Relaxed point defects in SiB3 (Imma)

Each is one defect in a periodic cell, named by the atoms that it adds and removes. Nearby atoms may have rearranged, and its site needn't be the most stable one. Unless it was free, the lattice is the bulk crystal's, which may come from another functional.

Pd in place of one B atom (B95PdSi32, charge -1), loosely relaxed in r2SCAN:
128
Lattice="8.3634 0 6.2053 -8.3634 0 6.2053 0 -12.5546 0" pbc="T T T"
Si -0.014 -10.61 0.01
Si -0.002 -8.224 0.034
B -0.132 -11.753 1.625
B -0.091 -0.973 1.647
B 0.016 -7.209 1.737
B 0.01 -5.403 1.701
B 1.4 -0.161 1.931
B -1.546 -0.031 2.138
B -1.448 -6.294 2.162
B 1.469 -6.28 2.162
Si -1.941 -3.158 2.704
Si 1.928 -3.148 2.689
Pd 1.209 -10.796 2.863
B 0.91 -1.435 3.035
B -1.066 -11.185 3.079
Si 3.716 -10.727 3.061
Si -4.048 -10.625 3.064
B -0.916 -7.684 3.139
B -0.924 -4.86 3.099
B 0.929 -4.848 3.104
Si -4.183 -4.331 3.145
Si 4.2 -4.339 3.132
Si -4.157 -1.963 3.089
Si 4.141 -1.955 3.097
B -0.965 -1.448 3.088
B 0.919 -7.64 3.159
Si -1.925 -9.41 3.5
Si 2.236 -8.989 3.745
B -1.504 -0.057 4.044
B 1.47 -0.068 4.023
B -1.464 -6.248 4.08
B 1.462 -6.221 4.105
B -0.074 -11.635 4.47
B -0.007 -5.317 4.513
B 0.002 -0.899 4.455
B -0.008 -7.121 4.552
B -4.161 -11.71 4.751
B 4.146 -11.695 4.761
B -4.181 -7.163 4.81
B 4.22 -7.132 4.818
B -4.18 -5.354 4.838
B 4.205 -5.338 4.84
B -4.154 -0.963 4.777
B 4.157 -0.944 4.796
B -5.628 -0.062 5.169
B -2.717 -0.049 5.249
B 2.697 -0.035 5.239
B 5.621 -0.026 5.212
B -5.634 -6.268 5.271
B -2.718 -6.262 5.253
B 2.742 -6.246 5.272
B 5.671 -6.243 5.276
Si -6.107 -9.436 5.8
Si -2.26 -9.429 5.805
Si 6.107 -9.414 5.789
Si 2.282 -9.378 5.987
B -5.118 -11.184 6.13
B -5.093 -1.472 6.148
B -3.272 -11.165 6.182
B 3.24 -11.158 6.183
B 5.092 -11.15 6.155
Si -0.011 -10.608 6.196
Si -0.004 -8.214 6.242
B -5.099 -7.708 6.223
B -3.246 -7.695 6.207
B 5.128 -7.677 6.228
B -5.101 -4.884 6.247
B -3.244 -4.874 6.236
B 3.276 -4.854 6.244
B 5.126 -4.855 6.246
Si -8.353 -4.345 6.198
Si 0.004 -4.307 6.207
Si 0.002 -1.905 6.165
B -3.25 -1.438 6.207
B 3.226 -1.425 6.209
B 5.088 -1.429 6.194
B 3.293 -7.655 6.258
Si -6.113 -3.164 6.587
Si -2.237 -3.15 6.605
Si 2.242 -3.146 6.609
Si 6.109 -3.144 6.605
B -5.678 -0.064 7.036
B 5.611 -0.007 7.126
B -2.749 -12.544 7.174
B 2.704 -12.544 7.166
B -5.627 -6.312 7.205
B -2.702 -6.304 7.185
B 2.747 -6.271 7.207
B 5.666 -6.283 7.201
B -4.244 -11.658 7.56
B 4.177 -11.634 7.574
B -4.157 -7.227 7.633
B 4.209 -7.182 7.646
B -4.165 -5.421 7.646
B -4.215 -0.901 7.585
B 4.162 -0.888 7.601
B 4.207 -5.387 7.654
B -0.015 -11.61 7.906
B 0.023 -7.201 7.943
B 0.017 -5.396 7.908
B -0.019 -0.853 7.872
B -1.485 -12.518 8.341
B 1.447 -12.529 8.333
B -1.441 -6.296 8.365
B 1.484 -6.282 8.369
Si -1.932 -3.134 8.91
Si 1.933 -3.129 8.912
B -0.945 -11.111 9.314
B 0.924 -11.125 9.31
Si -3.985 -8.257 9.326
Si 4.133 -8.244 9.316
B 0.949 -7.673 9.349
B -0.916 -4.857 9.308
B 0.945 -4.852 9.311
B -0.942 -1.404 9.275
B 0.91 -1.412 9.268
B -0.878 -7.69 9.357
Si -1.907 -9.364 9.685
Si 1.935 -9.399 9.69
B 1.46 -0.029 10.236
B -1.441 -6.25 10.293
B 1.483 -6.243 10.293
B -1.475 -0.009 10.255
B 0.002 -11.689 10.708
B 0.018 -5.337 10.713
B -0.009 -0.932 10.679
B 0.027 -7.13 10.75
Si -0.059 -1.986 12.356

Pd in place of one B atom (B95PdSi32, charge +1), loosely relaxed in r2SCAN:
128
Lattice="8.3634 0 6.2053 -8.3634 0 6.2053 0 -12.5546 0" pbc="T T T"
Si 0.012 -8.21 0.01
B -0.14 -11.671 1.67
B 0.012 -7.213 1.707
B 0.003 -5.409 1.681
B -0.059 -0.899 1.677
B 1.426 -0.049 2.04
B -1.451 -6.313 2.14
B 1.469 -6.287 2.127
B -1.539 -0.045 2.148
Si -1.94 -3.173 2.694
Si 1.93 -3.145 2.696
B -1.093 -11.2 3.111
Pd 1.089 -10.716 3.128
Si 3.795 -10.71 3.072
B -0.918 -7.712 3.118
B 0.911 -7.677 3.113
B -0.923 -4.879 3.083
B 0.931 -4.863 3.085
Si -4.182 -4.342 3.122
Si -4.185 -1.964 3.111
Si 4.153 -1.957 3.112
B -0.954 -1.46 3.081
B 0.917 -1.416 3.074
Si -1.969 -9.414 3.507
Si 2.388 -8.902 3.649
B -1.54 -0.085 4.043
B -1.459 -6.266 4.062
B 1.468 -6.247 4.077
B 1.431 -0.087 4.134
B -0.143 -11.729 4.55
B -0.002 -7.148 4.526
B -0.003 -5.347 4.492
B -0.048 -0.957 4.481
B -4.181 -11.701 4.772
B 4.145 -11.7 4.778
B -4.177 -7.152 4.791
B 4.222 -7.137 4.785
B -4.171 -5.346 4.818
B 4.207 -5.339 4.813
B -4.191 -0.959 4.804
B 4.15 -0.947 4.81
B -2.71 -6.26 5.233
B 2.742 -6.25 5.239
B -5.651 -0.04 5.207
B 5.619 -0.031 5.22
B -5.628 -6.256 5.253
B 5.678 -6.252 5.251
B -2.745 -0.052 5.261
B 2.696 -0.033 5.288
Si -6.105 -9.424 5.803
Si -2.272 -9.421 5.802
Si 6.11 -9.422 5.786
Si 2.252 -9.425 5.905
B -5.121 -11.159 6.158
B -3.272 -11.157 6.19
B 3.248 -11.16 6.198
B 5.096 -11.151 6.167
Si -0.062 -10.607 6.218
Si 8.347 -10.583 6.212
Si 0 -8.214 6.227
B -5.097 -7.696 6.203
B -3.242 -7.685 6.187
B 3.278 -7.668 6.199
B 5.124 -7.695 6.192
B -5.093 -4.87 6.229
B -3.235 -4.866 6.216
B 3.273 -4.861 6.218
B 5.13 -4.865 6.224
Si 0.006 -4.339 6.189
Si -0.013 -1.956 6.194
B -5.129 -1.439 6.195
B -3.277 -1.433 6.225
B 3.235 -1.432 6.228
B 5.088 -1.432 6.205
Si -6.12 -3.154 6.598
Si -2.251 -3.143 6.603
Si 2.245 -3.149 6.602
Si 6.114 -3.142 6.602
B -5.67 -0.001 7.1
B 5.619 -0.007 7.131
B -2.746 -12.545 7.177
B 2.712 -12.548 7.184
B -5.623 -6.303 7.181
B -2.692 -6.296 7.162
B 2.739 -6.285 7.169
B 5.66 -6.303 7.174
B -4.224 -11.64 7.575
B 4.182 -11.631 7.589
B -4.148 -7.208 7.6
B 4.196 -7.207 7.604
B -4.159 -5.409 7.626
B 4.2 -5.401 7.627
B -4.215 -0.885 7.615
B 4.171 -0.888 7.622
B -0.01 -11.63 7.915
B 0.034 -7.206 7.928
B 0.023 -5.401 7.891
B -0.012 -0.869 7.883
B -1.481 -12.532 8.344
B 1.453 -12.538 8.345
B -1.433 -6.301 8.348
B 1.491 -6.283 8.345
Si -1.929 -3.14 8.908
Si 1.934 -3.131 8.906
B -0.941 -11.13 9.314
B 0.916 -11.135 9.315
Si 4.199 -10.619 9.284
Si -3.866 -8.228 9.266
Si 4.145 -8.227 9.297
B -0.859 -7.693 9.343
B 0.971 -7.667 9.331
B -0.91 -4.863 9.292
B 0.954 -4.853 9.294
Si -4.149 -4.335 9.321
B -0.938 -1.415 9.288
B 0.916 -1.416 9.284
Si -1.86 -9.38 9.695
Si 1.932 -9.415 9.705
B -1.43 -6.255 10.277
B 1.495 -6.237 10.277
B -1.479 -0.016 10.262
B 1.453 -0.025 10.255
B -0.008 -11.693 10.72
B 0.044 -7.127 10.733
B 0.026 -5.331 10.697
B -0.01 -0.931 10.69
Si 0.01 -4.337 12.394
Si -0.017 -1.958 12.378

Pd in place of one B atom (B95PdSi32, charge +3), loosely relaxed in r2SCAN:
128
Lattice="8.3634 0 6.2053 -8.3634 0 6.2053 0 -12.5546 0" pbc="T T T"
B -0.093 -11.661 1.679
B 0.032 -7.221 1.704
B 0.005 -5.414 1.668
B -0.042 -0.907 1.685
B -1.45 -6.328 2.113
B 1.474 -6.277 2.126
B 1.427 -0.048 2.058
B -1.503 -0.041 2.154
Si -1.95 -3.176 2.678
Si 1.931 -3.146 2.696
B -1.074 -11.191 3.118
Si 4.18 -10.608 3.112
B -0.911 -7.713 3.109
B 0.932 -7.662 3.126
B -0.932 -4.881 3.063
B 0.919 -4.854 3.075
Si -4.19 -1.967 3.125
Si 4.178 -1.95 3.122
B -0.932 -1.465 3.083
B 0.928 -1.426 3.088
Pd 1.144 -10.703 3.179
Si -1.948 -9.406 3.506
Si 2.456 -8.785 3.777
B -1.469 -6.265 4.04
B -1.515 -0.082 4.047
B 1.445 -6.23 4.074
B 1.43 -0.098 4.169
B -0.014 -7.14 4.518
B -0.023 -5.337 4.48
B -0.04 -0.976 4.492
B -0.115 -11.743 4.591
B -4.172 -11.685 4.791
B 4.188 -11.691 4.801
B 4.139 -7.17 4.771
B -4.18 -7.148 4.777
B 4.163 -5.353 4.787
B -4.183 -5.345 4.797
B -4.183 -0.945 4.821
B 4.179 -0.942 4.815
B -5.641 -6.26 5.243
B 5.639 -6.284 5.209
B -2.715 -6.249 5.209
B 2.698 -6.241 5.243
B -5.638 -0.02 5.241
B 5.649 -0.036 5.24
B -2.728 -0.03 5.272
B 2.729 -0.023 5.283
Si -6.092 -9.41 5.802
Si -2.269 -9.41 5.797
Si 6.116 -9.433 5.834
Si 2.206 -9.48 5.997
B 3.278 -11.167 6.215
B 5.12 -11.155 6.198
B -5.107 -11.136 6.183
B -3.256 -11.139 6.202
Si -8.338 -10.588 6.215
Si -0.076 -10.605 6.238
Si -8.344 -8.213 6.214
Si -0.04 -8.201 6.215
B -5.094 -7.689 6.194
B -3.235 -7.669 6.167
B 3.231 -7.699 6.194
B 5.086 -7.725 6.173
B -5.1 -4.86 6.209
B 3.256 -4.867 6.212
B 5.106 -4.886 6.191
B -3.241 -4.848 6.187
Si -0.008 -4.342 6.18
Si -0.009 -1.967 6.206
B -5.113 -1.418 6.227
B -3.263 -1.415 6.243
B 3.261 -1.435 6.227
B 5.111 -1.437 6.211
Si 6.117 -3.159 6.571
Si -6.112 -3.143 6.593
Si -2.254 -3.133 6.597
Si 2.249 -3.146 6.593
B -5.645 -12.522 7.147
B -2.689 -6.27 7.127
B 5.642 -6.331 7.145
B 5.646 -0.007 7.144
B 2.734 -12.553 7.186
B -2.726 -12.534 7.19
B -5.623 -6.291 7.175
B 2.712 -6.302 7.16
B -4.195 -11.61 7.603
B 4.203 -11.642 7.608
B -4.133 -7.173 7.567
B 4.179 -7.226 7.59
B -4.156 -5.385 7.603
B 4.185 -5.423 7.608
B -4.195 -0.865 7.642
B 4.194 -0.897 7.633
B 0.013 -11.639 7.924
B 0.011 -7.209 7.913
B 0.014 -5.404 7.88
B 0.008 -0.877 7.89
B 1.477 -12.547 8.35
B -1.449 -6.287 8.323
B 1.47 -6.299 8.338
B -1.457 -12.54 8.352
Si -1.925 -3.14 8.909
Si 1.932 -3.148 8.91
Si -3.811 -8.187 9.198
B -0.897 -11.161 9.328
B 0.946 -11.146 9.324
Si 4.191 -10.625 9.296
Si 4.15 -8.229 9.289
B -0.906 -7.677 9.313
B 0.941 -7.688 9.316
B -0.921 -4.864 9.282
B 0.934 -4.867 9.288
Si 4.174 -4.351 9.306
Si -4.165 -4.323 9.306
B -0.92 -1.424 9.296
B 0.936 -1.423 9.292
Si 1.938 -9.419 9.702
Si -1.854 -9.441 9.751
B -1.46 -6.257 10.257
B 1.469 -6.26 10.272
B -1.454 -0.03 10.28
B 1.478 -0.032 10.267
B 0.018 -11.704 10.736
B 0.004 -7.149 10.722
B 0.002 -5.346 10.69
B 0.013 -0.941 10.699
Si 0.014 -4.348 12.385
Si 0.002 -1.97 12.381

Pd in place of one B atom (B95PdSi32, charge -3), loosely relaxed in r2SCAN:
128
Lattice="8.3634 0 6.2053 -8.3634 0 6.2053 0 -12.5546 0" pbc="T T T"
Si 0.026 -8.247 0.034
B -0.118 -11.735 1.586
B -0.067 -0.945 1.649
B 0.026 -7.205 1.734
B 0.02 -5.395 1.7
B 1.404 -0.096 1.943
B -1.519 -0.029 2.105
B -1.434 -6.288 2.161
B 1.478 -6.269 2.162
Si -1.927 -3.149 2.694
Si 1.934 -3.126 2.692
Pd 1.19 -10.777 2.958
Si 3.654 -10.75 3.042
B -1.006 -11.204 3.073
Si -3.941 -10.634 3.068
B -0.904 -7.676 3.139
B -0.914 -4.852 3.1
B 0.938 -4.836 3.107
Si -4.158 -4.325 3.147
Si 4.205 -4.333 3.133
Si -4.144 -1.958 3.092
Si 4.13 -1.94 3.099
B -0.965 -1.436 3.08
B 0.946 -1.391 3.062
B 0.93 -7.63 3.155
Si -1.857 -9.43 3.494
Si 2.249 -8.977 3.704
B -1.454 -6.249 4.077
B 1.472 -6.214 4.108
B 1.418 -0.065 4.145
B -1.494 -0.042 4.062
B -0.073 -11.714 4.547
B 0 -5.316 4.515
B -0.034 -0.956 4.475
B 0.001 -7.121 4.552
B -4.161 -11.709 4.747
B 4.128 -11.693 4.756
B -4.176 -7.168 4.804
B 4.241 -7.116 4.817
B -4.17 -5.355 4.839
B 4.214 -5.328 4.846
B -4.161 -0.963 4.78
B 4.151 -0.941 4.804
B -5.634 -0.052 5.173
B -2.724 -0.047 5.24
B 5.614 -0.022 5.199
B -5.626 -6.267 5.273
B -2.711 -6.268 5.254
B 2.757 -6.242 5.277
B 5.684 -6.229 5.28
B 2.689 -0.041 5.28
Si -6.124 -9.437 5.817
Si -2.237 -9.438 5.808
Si 6.119 -9.409 5.776
Si 2.292 -9.356 5.949
B -5.117 -11.182 6.123
B 5.095 -11.149 6.147
B -3.271 -11.166 6.177
B 3.246 -11.143 6.189
Si -0.055 -10.655 6.199
Si 8.314 -10.653 6.191
Si 0.057 -8.242 6.234
B -5.094 -7.71 6.22
B -3.24 -7.709 6.198
B 5.144 -7.67 6.224
B -3.234 -4.884 6.241
Si -8.328 -4.33 6.197
Si 0.005 -4.321 6.217
Si -0.019 -1.938 6.174
B -5.101 -1.463 6.153
B -3.247 -1.441 6.202
B 3.237 -1.425 6.223
B 5.096 -1.423 6.195
B 3.318 -7.657 6.26
B -5.089 -4.881 6.251
B 3.285 -4.85 6.253
B 5.14 -4.848 6.251
Si -6.107 -3.164 6.599
Si -2.24 -3.159 6.609
Si 2.247 -3.144 6.618
Si 6.122 -3.134 6.603
B -5.67 -0.052 7.047
B 5.621 -0.002 7.122
B -2.746 -12.549 7.164
B 2.717 -12.538 7.179
B -5.618 -6.31 7.202
B -2.692 -6.314 7.181
B 2.764 -6.276 7.212
B 5.681 -6.276 7.199
B -4.237 -11.657 7.553
B 4.193 -11.625 7.577
B -4.15 -7.231 7.633
B -4.153 -5.426 7.648
B -4.209 -0.899 7.581
B 4.177 -0.882 7.604
B 4.23 -7.183 7.651
B 4.222 -5.387 7.657
B -0.007 -11.618 7.908
B 0.036 -7.212 7.941
B 0.03 -5.409 7.907
B -0.014 -0.865 7.873
B -1.481 -12.526 8.335
B 1.453 -12.531 8.335
B -1.43 -6.304 8.364
B 1.496 -6.29 8.375
Si -1.933 -3.139 8.917
Si 1.941 -3.129 8.917
B -0.945 -11.112 9.302
B 0.933 -11.129 9.299
Si -3.983 -8.25 9.335
Si 4.11 -8.263 9.315
B -0.904 -4.859 9.303
B 0.955 -4.857 9.31
B -0.944 -1.406 9.277
B 0.911 -1.414 9.272
B -0.873 -7.689 9.361
B 0.947 -7.68 9.358
Si -1.909 -9.36 9.678
Si 1.94 -9.391 9.677
B -1.479 -0.007 10.242
B 1.455 -0.023 10.236
B -1.432 -6.246 10.293
B 1.488 -6.245 10.296
B 0.001 -11.675 10.684
B 0.026 -5.335 10.714
B -0.013 -0.925 10.679
B 0.029 -7.13 10.757
Si -0.052 -1.963 12.367

Pd in place of one B atom (B95PdSi32, charge -2, atomic moments summing to 0.6 μB), loosely relaxed in r2SCAN:
128
Lattice="8.3634 0 6.2053 -8.3634 0 6.2053 0 -12.5546 0" pbc="T T T"
Si 0.012 -8.237 0.032
B -0.132 -11.742 1.597
B -0.081 -0.956 1.646
B 0.018 -7.205 1.733
B 0.011 -5.397 1.698
B 1.399 -0.126 1.934
B -1.535 -0.03 2.121
B -1.444 -6.289 2.159
B 1.47 -6.271 2.159
Si -1.936 -3.151 2.696
Si 1.928 -3.134 2.688
Pd 1.197 -10.787 2.903
Si 3.679 -10.736 3.048
B 0.929 -1.41 3.048
B -1.033 -11.193 3.071
Si -3.988 -10.629 3.063
B -0.912 -7.677 3.137
B -0.923 -4.854 3.097
B 0.929 -4.838 3.102
Si -4.178 -4.326 3.143
Si 4.199 -4.334 3.131
Si -4.144 -1.959 3.09
Si 4.132 -1.947 3.097
B -0.966 -1.441 3.082
B 0.923 -7.63 3.155
Si -1.889 -9.419 3.496
Si 2.24 -8.976 3.719
B -1.461 -6.246 4.077
B 1.464 -6.213 4.104
B 1.441 -0.067 4.089
B -1.496 -0.046 4.051
B -0.065 -11.678 4.505
B -0.006 -5.313 4.512
B -0.018 -0.932 4.464
B -0.005 -7.117 4.55
B -4.159 -11.708 4.748
B 4.135 -11.695 4.756
B -4.181 -7.163 4.804
B 4.227 -7.123 4.814
B -4.178 -5.353 4.836
B 4.207 -5.332 4.841
B -4.155 -0.961 4.777
B 4.154 -0.942 4.799
B -5.629 -0.055 5.167
B -2.718 -0.045 5.244
B 5.617 -0.024 5.203
B -5.633 -6.266 5.269
B -2.717 -6.263 5.251
B 2.746 -6.242 5.27
B 5.674 -6.235 5.276
B 2.692 -0.041 5.259
Si -6.119 -9.435 5.802
Si -2.249 -9.429 5.803
Si 6.112 -9.41 5.78
Si 2.282 -9.37 5.967
B -5.117 -11.18 6.124
B 5.092 -11.149 6.149
B -5.096 -1.465 6.148
B -3.271 -11.163 6.179
B 3.242 -11.152 6.184
Si -0.026 -10.63 6.194
Si 8.33 -10.635 6.2
Si 0.018 -8.227 6.237
B -5.1 -7.708 6.219
B -3.247 -7.699 6.2
B 5.132 -7.674 6.222
B -5.098 -4.881 6.246
B -3.242 -4.877 6.236
B 3.277 -4.852 6.246
B 5.13 -4.851 6.246
Si -8.348 -4.335 6.194
Si 0.002 -4.312 6.211
Si -0.015 -1.923 6.167
B -3.248 -1.436 6.204
B 3.232 -1.426 6.215
B 5.092 -1.425 6.193
B 3.3 -7.655 6.254
Si -6.112 -3.161 6.588
Si -2.24 -3.153 6.608
Si 2.242 -3.145 6.611
Si 6.114 -3.139 6.601
B -5.676 -0.056 7.039
B 5.614 -0.004 7.124
B -2.748 -12.545 7.169
B 2.71 -12.542 7.17
B -5.626 -6.308 7.201
B -2.7 -6.307 7.181
B 2.752 -6.273 7.207
B 5.67 -6.28 7.197
B -4.242 -11.656 7.555
B 4.183 -11.629 7.573
B -4.157 -7.227 7.631
B 4.215 -7.183 7.645
B -4.162 -5.422 7.644
B -4.214 -0.898 7.582
B 4.168 -0.885 7.601
B 4.21 -5.387 7.653
B -0.012 -11.614 7.904
B 0.026 -7.206 7.94
B 0.02 -5.402 7.905
B -0.018 -0.859 7.87
B -1.483 -12.522 8.336
B 1.449 -12.531 8.33
B -1.439 -6.3 8.363
B 1.487 -6.285 8.369
Si -1.935 -3.136 8.912
Si 1.936 -3.129 8.915
B -0.945 -11.111 9.305
B 0.927 -11.126 9.301
Si -3.986 -8.251 9.328
Si 4.12 -8.254 9.314
B -0.914 -4.858 9.304
B 0.947 -4.854 9.308
B -0.943 -1.405 9.274
B 0.91 -1.413 9.268
B -0.878 -7.69 9.357
B 0.945 -7.676 9.352
Si -1.912 -9.363 9.679
Si 1.939 -9.394 9.684
B -1.476 -0.007 10.247
B 1.458 -0.025 10.233
B -1.439 -6.248 10.292
B 1.482 -6.243 10.292
B 0.002 -11.68 10.693
B 0.019 -5.336 10.711
B -0.01 -0.927 10.677
B 0.026 -7.13 10.752
Si -0.053 -1.972 12.361

Pd in place of one B atom (B95PdSi32, atomic moments summing to 0.6 μB), loosely relaxed in r2SCAN:
128
Lattice="8.3634 0 6.2053 -8.3634 0 6.2053 0 -12.5546 0" pbc="T T T"
Si 0.004 -8.217 0.023
B -0.149 -11.728 1.627
B 0.014 -7.216 1.726
B 0.01 -5.41 1.695
B -0.08 -0.942 1.657
B 1.407 -0.105 1.973
B -1.547 -0.043 2.138
B -1.447 -6.303 2.154
B 1.471 -6.291 2.151
Si -1.94 -3.166 2.703
Si 1.929 -3.146 2.694
Pd 1.133 -10.741 2.951
B -1.074 -11.193 3.082
Si 3.75 -10.714 3.066
Si -4.124 -10.618 3.069
B -0.92 -7.698 3.131
B 0.913 -7.669 3.14
B -0.92 -4.871 3.094
B 0.934 -4.86 3.098
Si -4.181 -4.335 3.137
Si 4.207 -4.338 3.126
Si -4.17 -1.962 3.098
Si 4.147 -1.955 3.102
B -0.958 -1.453 3.085
B 0.915 -1.421 3.051
Si -1.948 -9.414 3.498
Si 2.312 -8.954 3.739
B -1.517 -0.063 4.042
B -1.46 -6.257 4.074
B 1.467 -6.241 4.095
B 1.451 -0.056 4.067
B -0.097 -11.671 4.5
B -0.006 -7.138 4.541
B -0.002 -5.336 4.506
B -0.019 -0.917 4.463
B -4.171 -11.704 4.76
B 4.145 -11.695 4.767
B -4.178 -7.159 4.804
B 4.224 -7.137 4.807
B -4.176 -5.351 4.831
B 4.207 -5.34 4.83
B -4.17 -0.959 4.787
B 4.151 -0.943 4.799
B -2.713 -6.261 5.246
B -5.639 -0.051 5.185
B 5.618 -0.029 5.214
B -5.631 -6.264 5.265
B 2.745 -6.252 5.261
B 5.677 -6.247 5.266
B -2.729 -0.046 5.252
B 2.695 -0.029 5.257
Si -6.107 -9.431 5.798
Si -2.264 -9.426 5.809
Si 6.106 -9.419 5.783
Si 2.274 -9.393 5.972
B -5.121 -11.172 6.141
B -3.274 -11.159 6.186
B 3.244 -11.158 6.191
B 5.092 -11.151 6.161
Si -0.031 -10.606 6.203
Si 8.345 -10.597 6.206
Si -0.002 -8.215 6.237
B -5.097 -7.704 6.216
B -3.243 -7.691 6.2
B 3.293 -7.66 6.243
B 5.131 -7.683 6.217
B -5.098 -4.879 6.241
B -3.241 -4.871 6.229
B 3.276 -4.857 6.233
B 5.131 -4.859 6.237
Si 0.006 -4.322 6.199
Si -0.002 -1.926 6.174
B -5.11 -1.456 6.168
B -3.262 -1.433 6.214
B 3.225 -1.426 6.213
B 5.083 -1.431 6.196
Si -6.117 -3.159 6.593
Si -2.243 -3.146 6.603
Si 2.242 -3.148 6.606
Si 6.113 -3.141 6.605
B -5.676 -0.033 7.062
B 5.61 -0.01 7.127
B -2.75 -12.543 7.175
B 2.705 -12.546 7.171
B -5.625 -6.311 7.196
B -2.697 -6.301 7.176
B 2.748 -6.275 7.194
B 5.668 -6.288 7.191
B -4.239 -11.648 7.568
B 4.177 -11.635 7.581
B -4.153 -7.22 7.621
B 4.21 -7.186 7.631
B -4.162 -5.417 7.639
B 4.208 -5.389 7.643
B -4.217 -0.893 7.598
B 4.161 -0.89 7.607
B -0.015 -11.62 7.907
B 0.03 -7.203 7.936
B 0.02 -5.398 7.902
B -0.017 -0.86 7.875
B -1.485 -12.526 8.34
B 1.448 -12.534 8.335
B -1.436 -6.3 8.358
B 1.49 -6.281 8.36
Si -1.931 -3.138 8.908
Si 1.934 -3.13 8.906
B -0.944 -11.121 9.312
B 0.918 -11.131 9.309
Si -3.931 -8.247 9.301
Si 4.148 -8.23 9.309
B 0.962 -7.67 9.34
B -0.913 -4.861 9.302
B 0.95 -4.852 9.305
B -0.941 -1.41 9.279
B 0.912 -1.414 9.273
B -0.867 -7.693 9.351
Si -1.884 -9.375 9.695
Si 1.935 -9.411 9.701
B 1.457 -0.028 10.242
B -1.434 -6.255 10.286
B 1.49 -6.241 10.287
B -1.478 -0.014 10.257
B -0.003 -11.692 10.71
B 0.037 -7.13 10.742
B 0.022 -5.336 10.707
B -0.009 -0.933 10.682
Si 0.01 -4.346 12.401
Si -0.037 -1.979 12.363

Pd in place of one B atom (B95PdSi32, charge +2, atomic moments summing to 0.6 μB), loosely relaxed in r2SCAN:
128
Lattice="8.3634 0 6.2053 -8.3634 0 6.2053 0 -12.5546 0" pbc="T T T"
Si 0.006 -10.586 0.009
B -0.114 -11.667 1.674
B 0.026 -7.218 1.707
B 0.009 -5.412 1.676
B -0.046 -0.904 1.681
B 1.432 -0.051 2.05
B -1.446 -6.32 2.128
B 1.476 -6.283 2.128
B -1.517 -0.043 2.153
Si -1.94 -3.174 2.691
Si 1.935 -3.146 2.698
B -1.081 -11.196 3.115
Si 3.978 -10.658 3.092
B -0.91 -7.713 3.115
B 0.926 -7.67 3.121
B -0.923 -4.88 3.074
B 0.93 -4.859 3.081
Si -4.181 -4.345 3.113
Si -4.183 -1.965 3.118
Si 4.168 -1.952 3.118
B -0.939 -1.462 3.083
B 0.926 -1.422 3.082
Pd 1.116 -10.712 3.152
Si -1.954 -9.41 3.51
Si 2.419 -8.863 3.698
B -1.523 -0.083 4.046
B -1.46 -6.266 4.052
B 1.461 -6.239 4.077
B 1.436 -0.092 4.148
B -0.004 -7.145 4.523
B -0.008 -5.342 4.488
B -0.039 -0.965 4.487
B -0.124 -11.735 4.57
B -4.174 -11.694 4.78
B 4.171 -11.694 4.793
B -4.174 -7.15 4.785
B 4.184 -7.148 4.784
B -4.173 -5.346 4.809
B 4.19 -5.344 4.803
B -4.183 -0.952 4.812
B 4.168 -0.943 4.814
B -5.63 -6.258 5.249
B -2.708 -6.255 5.222
B 5.663 -6.266 5.233
B 2.724 -6.245 5.245
B -5.641 -0.032 5.222
B 5.637 -0.033 5.233
B -2.733 -0.041 5.266
B 2.716 -0.027 5.287
Si -6.095 -9.417 5.802
Si -2.265 -9.416 5.801
Si 6.112 -9.427 5.808
Si 2.236 -9.447 5.956
B 3.266 -11.163 6.209
B 5.111 -11.153 6.185
B -5.113 -11.149 6.168
B -3.261 -11.148 6.195
Si -0.062 -10.606 6.228
Si -8.345 -8.214 6.215
Si -0.014 -8.21 6.222
B -5.092 -7.693 6.199
B -3.234 -7.677 6.178
B 3.259 -7.678 6.201
B 5.109 -7.708 6.185
B -5.093 -4.865 6.22
B -3.234 -4.857 6.202
B 3.268 -4.862 6.217
B 5.123 -4.873 6.21
Si 0.004 -4.339 6.186
Si -0.007 -1.96 6.201
B -5.117 -1.429 6.209
B -3.266 -1.424 6.234
B 3.251 -1.433 6.228
B 5.103 -1.434 6.209
Si 6.119 -3.15 6.588
Si -6.112 -3.148 6.596
Si -2.249 -3.137 6.602
Si 2.251 -3.146 6.606
B -5.656 -12.541 7.12
B -2.686 -6.283 7.145
B 5.636 -0.007 7.139
B 2.726 -12.551 7.187
B -2.733 -12.539 7.184
B -5.619 -6.297 7.178
B 2.73 -6.29 7.168
B 5.656 -6.314 7.162
B -4.209 -11.627 7.586
B 4.196 -11.637 7.601
B -4.136 -7.19 7.584
B 4.192 -7.213 7.6
B -4.153 -5.397 7.615
B 4.197 -5.408 7.62
B -4.203 -0.875 7.628
B 4.186 -0.893 7.629
B 0.004 -11.634 7.92
B 0.027 -7.207 7.921
B 0.022 -5.402 7.887
B 0 -0.872 7.888
B -1.468 -12.535 8.349
B 1.467 -12.542 8.349
B -1.437 -6.294 8.336
B 1.485 -6.289 8.344
Si -1.923 -3.14 8.909
Si 1.935 -3.139 8.902
Si -3.843 -8.207 9.236
B -0.917 -11.143 9.323
B 0.933 -11.14 9.321
Si 4.199 -10.62 9.291
Si 4.152 -8.227 9.294
B -0.878 -7.686 9.327
B 0.959 -7.677 9.324
B -0.912 -4.863 9.289
B 0.947 -4.86 9.293
Si -4.153 -4.328 9.315
B -0.927 -1.418 9.293
B 0.929 -1.419 9.289
Si -1.856 -9.409 9.72
Si 1.937 -9.417 9.705
B -1.442 -6.257 10.267
B 1.485 -6.249 10.276
B -1.464 -0.022 10.272
B 1.468 -0.028 10.261
B 0.008 -11.698 10.729
B 0.027 -7.139 10.728
B 0.017 -5.339 10.695
B 0.004 -0.935 10.696
Si 0.014 -4.342 12.391
Si -0.005 -1.963 12.38
